Relaxed surfaces of Sr2Sc2O5 (Ima2)

Miller indices refer to the conventional cell with roughly a = 15.7 Å, b = 6.0 Å, c = 5.8 Å. A slab's termination, or an adsorbate's site, needn't be the most stable one. Unless it was free, the lattice is the bulk crystal's, which may come from another functional.

A (010) slab (40 O, 16 Sc and 16 Sr atoms), relaxed in r2SCAN:
72
Lattice="5.7459 0 0 0 15.6763 0 0 0 27.257" pbc="T T F"
O 1.043 7.912 8.122
O 1.043 15.602 8.122
O 0.697 11.757 8.473
Sc 2.553 11.757 8.555
O 3.185 2.108 8.865
O 3.185 5.73 8.865
Sc 2.664 0.08 9.163
Sr 5.648 1.676 9.169
Sr 5.648 6.162 9.169
Sc 2.664 7.758 9.163
Sr 5.671 9.652 9.311
O 3.084 10.005 9.296
O 3.084 13.509 9.296
Sr 5.671 13.862 9.311
Sc 2.716 3.919 9.504
O 0.736 3.919 9.923
O 4.398 0.067 10.583
O 4.398 7.771 10.583
O 1.576 0.244 10.805
O 1.576 7.594 10.805
O 3.574 3.919 11.332
Sc 5.545 3.919 11.716
O 0.255 10.046 11.752
O 0.255 13.468 11.752
Sr 2.881 9.519 11.906
Sr 2.881 13.996 11.906
Sc 0.037 7.899 12.153
Sc 0.037 15.615 12.153
Sr 2.945 1.671 12.297
Sr 2.945 6.167 12.297
O 0.078 2.15 12.507
O 0.078 5.688 12.507
Sc 5.565 11.757 12.588
O 3.559 11.757 12.855
O 4.285 8.077 13.539
O 4.285 15.437 13.539
O 1.412 8.077 13.718
O 1.412 15.437 13.718
O 0.686 11.757 14.402
Sc 2.692 11.757 14.669
O 2.951 2.15 14.75
O 2.951 5.688 14.75
Sr 0.072 1.671 14.96
Sr 0.072 6.167 14.96
Sc 2.91 7.899 15.104
Sc 2.91 15.615 15.104
Sr 0.008 9.519 15.351
Sr 0.008 13.996 15.351
Sc 2.672 3.919 15.541
O 3.128 10.046 15.505
O 3.128 13.468 15.505
O 0.702 3.919 15.925
O 4.449 0.244 16.452
O 4.449 7.594 16.452
O 1.526 0.067 16.674
O 1.526 7.771 16.674
O 3.608 3.919 17.334
Sc 5.589 3.919 17.753
Sr 2.798 9.652 17.946
Sr 2.798 13.862 17.946
O 0.211 10.005 17.961
O 0.211 13.509 17.961
Sc 5.537 0.08 18.094
Sr 2.776 1.676 18.088
Sr 2.776 6.162 18.088
Sc 5.537 7.758 18.094
O 0.312 2.108 18.392
O 0.312 5.73 18.392
Sc 5.426 11.757 18.702
O 3.57 11.757 18.784
O 3.916 7.912 19.135
O 3.916 15.602 19.135

A (010) slab (40 O, 16 Sc and 16 Sr atoms), relaxed in r2SCAN with the first 42 atoms held:
72
Lattice="5.7459 0 0 0 15.6763 0 0 0 30.2323" pbc="T T F"
Sr 2.846 9.504 11.991
Sr 2.846 14.01 11.991
Sc 0.021 0 12.141
Sc 0.021 7.838 12.141
Sr 2.846 1.666 12.291
Sr 2.846 6.172 12.291
O 0.152 2.175 12.526
O 0.152 5.663 12.526
Sc 5.498 11.757 12.554
O 3.51 11.757 12.901
O 4.324 8.029 13.607
O 4.324 15.485 13.607
O 1.451 8.029 13.65
O 1.451 15.485 13.65
O 0.637 11.757 14.356
O 3.025 2.175 14.731
O 3.025 5.663 14.731
Sc 2.625 11.757 14.703
Sr 5.718 1.666 14.966
Sr 5.718 6.172 14.966
Sc 2.894 0 15.116
Sc 2.894 7.838 15.116
Sr 5.718 9.504 15.266
Sr 5.718 14.01 15.266
Sc 2.625 3.919 15.529
O 3.025 10.013 15.502
O 3.025 13.501 15.502
O 0.637 3.919 15.876
O 1.451 0.191 16.582
O 4.324 0.191 16.626
O 1.451 7.647 16.582
O 4.324 7.647 16.626
O 3.51 3.919 17.331
Sc 5.498 3.919 17.679
O 0.152 10.013 17.706
O 0.152 13.501 17.706
Sr 2.846 9.504 17.941
Sr 2.846 14.01 17.941
Sc 0.021 0 18.091
Sc 0.021 7.838 18.091
Sr 2.846 1.666 18.242
Sr 2.846 6.172 18.242
O 1.139 7.533 8.014
Sr 0.037 5.395 8.274
O 3.45 5.307 8.352
Sc 2.566 7.036 9.278
Sr 5.741 9.121 9.28
Sc 2.609 4.009 9.607
O 0.739 3.293 9.657
O 1.648 5.573 10.226
O 4.237 7.722 10.462
O 1.518 8.135 10.716
O 4.109 0.078 11.015
O 3.667 3.824 11.278
Sc 5.675 3.871 11.47
O 5.645 10.05 11.646
O 0.355 13.523 11.825
O 0.355 5.685 18.408
O 5.645 2.212 18.586
Sc 5.675 11.709 18.762
O 3.667 11.662 18.954
O 4.109 7.916 19.217
O 1.518 0.297 19.516
O 4.237 15.56 19.77
O 1.648 13.411 20.006
O 0.739 11.131 20.576
Sc 2.609 11.847 20.625
Sr 5.741 1.283 20.953
Sc 2.566 14.874 20.954
O 3.45 13.145 21.88
Sr 0.037 13.233 21.958
O 1.139 15.371 22.218

A (211) slab (30 O, 12 Sc and 12 Sr atoms), relaxed in r2SCAN with the first 18 atoms held:
54
Lattice="8.2718 0 0 -0.1447 8.8612 0 0 0 25.5813" pbc="T T F"
O 7.889 1.998 11.359
O 2.1 3.971 11.356
Sr 1.906 6.481 11.425
Sr 6.259 6.384 11.61
O 4.307 1.748 11.832
Sc 4.011 3.683 11.901
O 4.069 7.716 12.246
Sc 0.469 3.416 12.408
O -0.067 8.054 12.424
Sr 6.187 0.568 12.979
O 7.889 5.083 12.986
Sr 2.267 0.47 13.164
O 4.307 4.833 13.459
O 2.042 6.766 14.047
O 1.151 2.535 14.078
Sc -0.015 6.926 14.154
Sc 4.121 6.926 14.154
O 6.178 7.105 14.225
O 6.134 5.841 7.809
O 2.161 5.484 8.043
Sr 2.001 8.126 8.246
Sr 6.079 8.258 8.15
Sc -0.046 5.493 8.365
O 0.084 0.77 8.547
Sc 4.252 5.486 8.611
O 4.174 1.116 8.679
O 8.112 3.887 9.228
Sr 1.813 2.585 9.269
O 4.01 7.229 9.313
Sr 6.282 2.483 9.55
O 0.052 6.965 9.669
O 4.846 4.462 10.263
Sc 0.031 0.097 10.517
Sc 4.179 0.132 10.505
O 6.103 8.778 10.483
O 2.106 0.152 10.572
O 3.913 0.109 14.872
O 6.43 1.927 15.092
Sr 6.156 4.468 15.062
Sr 2.21 4.471 15.242
Sc 0.066 1.723 15.582
O 0.273 8.64 15.634
O -0.028 5.745 15.921
Sc 4.714 1.44 16.127
O 4.231 6.161 16.123
O 4.11 3.355 16.485
Sr 6.316 7.475 16.77
Sr 2.426 7.754 16.755
O 0.436 3.064 16.943
O 4.76 0.15 17.51
Sc 0.121 4.826 17.635
Sc 4.21 4.912 17.649
O 6.28 5.207 17.902
O 2.154 5.417 17.874

A (110) slab (40 O, 16 Sc and 16 Sr atoms), relaxed in r2SCAN with the first 30 atoms held:
72
Lattice="8.8624 0 0 -3.7253 10.8711 0 0 0 26.5264" pbc="T T F"
Sr 6.567 5.316 11.213
Sr 4.704 10.752 11.213
Sc 5.245 2.059 11.486
Sc 3.382 7.494 11.486
O 7.185 2.301 11.614
O 5.322 7.737 11.614
O 1.214 1.919 11.825
O 0.268 4.632 11.784
O -0.649 7.355 11.825
O -1.595 10.067 11.784
Sr 2.581 3.95 12.812
Sr 0.719 9.386 12.812
O 4.1 1.244 12.852
O 2.238 6.68 12.852
Sc 2.005 0.664 13.263
Sc 0.142 6.1 13.263
Sr -0.467 2.906 13.714
O 6.994 5.272 13.675
Sr -2.329 8.342 13.714
O 5.131 10.708 13.675
O 1.86 2.14 14.701
O 0.943 4.863 14.742
O -0.003 7.576 14.701
O -0.92 10.299 14.742
O 3.909 4.215 14.912
O 2.046 9.651 14.912
Sc 5.59 5.214 15.04
Sc 3.727 10.649 15.04
Sr 4.411 1.54 15.313
Sr 2.548 6.976 15.313
O 3.244 9.587 8.005
Sc 4.808 10.697 7.979
O 4.673 4.664 8.05
Sr 4.844 7.117 8.284
Sr 6.321 2.933 8.393
O 8.28 1.373 9.014
O -2.829 9.814 9.106
O -1.003 4.279 9.332
O -1.992 6.931 9.274
O 1.909 3.213 9.39
Sc 1.804 9.95 9.425
Sc 3.4 4.457 9.472
O 0.125 9.059 9.505
O 5.011 1.051 9.717
Sr 0.362 6.308 9.674
O 2.985 6.422 9.808
Sr 2.538 0.838 9.92
Sc 0.105 3.072 10.418
Sc -1.7 8.492 10.426
O 4.487 3.862 11.08
O 2.663 9.37 11.142
O 6.912 1.667 15.409
O 5.028 7.141 15.409
Sc 2.036 3.679 16.097
Sc 0.115 9.176 16.101
Sr -0.354 6.005 16.625
O 6.482 4.587 16.739
O 4.588 10.034 16.812
Sr 1.694 0.672 16.865
Sc 7.345 2.768 17.046
O 0.378 2.983 17.093
O -1.539 8.244 17.066
Sc 5.399 8.174 17.103
O 3.234 2.584 17.218
O 0.298 10.77 17.213
O 2.226 5.389 17.442
O 1.575 8.14 17.502
Sr 2.344 10.612 18.132
Sr 4.617 3.947 18.294
O 6.267 2.114 18.503
Sc 2.511 6.879 18.551
O 4.395 7.176 18.557

A (011) slab (30 O, 12 Sc and 12 Sr atoms), relaxed in r2SCAN with the first 18 atoms held:
54
Lattice="8.2718 0 0 -4.1359 7.8382 0 0 0 26.2349" pbc="T T F"
Sr 6.476 1.666 11.833
Sr -1.795 6.172 11.833
O 1.441 3.919 11.887
O 0.367 0.191 11.983
Sr 2.557 1.666 12.042
Sr 2.557 6.172 12.042
O 0.367 7.647 11.983
O -1.602 3.919 12.943
Sc 0.309 3.919 13.559
O 4.187 2.175 13.866
O 4.187 5.663 13.866
Sc 0.419 0 14.04
Sc 4.555 0 14.04
O 6.612 0.191 14.019
O -1.66 7.647 14.019
Sc 5.039 3.919 14.133
O 0.605 2.175 14.402
O 0.605 5.663 14.402
O 4.463 0.056 7.755
O 5.4 3.919 7.804
O -3.809 7.782 7.755
Sr 2.362 1.535 7.895
Sr 2.362 6.303 7.895
Sr 6.382 1.752 8.08
Sr -1.89 6.086 8.08
O 2.335 3.919 8.731
Sc 4.273 3.919 9.37
O -0.09 2.187 9.688
O -0.09 5.651 9.688
O 2.363 0.206 9.849
O 2.363 7.632 9.849
Sc 0.294 0.07 9.94
Sc 0.294 7.768 9.94
O 4.635 2.093 10.043
Sc 0.759 3.919 10.032
O 4.635 5.745 10.043
O 5.775 3.919 15.941
O 4.634 0.171 16.075
Sr 2.454 1.665 16.093
Sr 2.454 6.173 16.093
O -3.638 7.667 16.075
Sr 6.869 1.7 16.34
Sr -1.403 6.138 16.34
O 2.777 3.919 17.092
Sc 4.694 3.919 17.669
O 0.472 2.222 17.825
O 0.472 5.616 17.825
Sc 4.694 0.123 18.101
O 2.636 0.155 18.067
Sc -3.578 7.716 18.101
O 2.636 7.683 18.067
O 5.02 2.097 18.236
O 5.02 5.741 18.236
Sc 1.201 3.919 18.268
